Relaxed surfaces of NbBS (R-3m)

Miller indices refer to the conventional cell with roughly a = 3.2 Å, c = 31.3 Å. A slab's termination, or an adsorbate's site, needn't be the most stable one. Unless it was free, the lattice is the bulk crystal's, which may come from another functional.

A (0001) slab (4 B, 4 Nb and 4 S atoms), relaxed in r2SCAN+rVV10:
12
Lattice="3.2006 0 0 -1.6003 2.7718 0 0 0 30.7541" pbc="T T F"
S 0 0 7.39
Nb 0 1.848 9.024
B 0 0 10.616
B 1.6 0.924 10.604
Nb 0 1.848 12.196
S 1.6 0.924 13.83
S 0 1.848 16.924
Nb 1.6 0.924 18.559
B 0 0 20.138
B 0 1.848 20.15
Nb 1.6 0.924 21.73
S 0 0 23.364
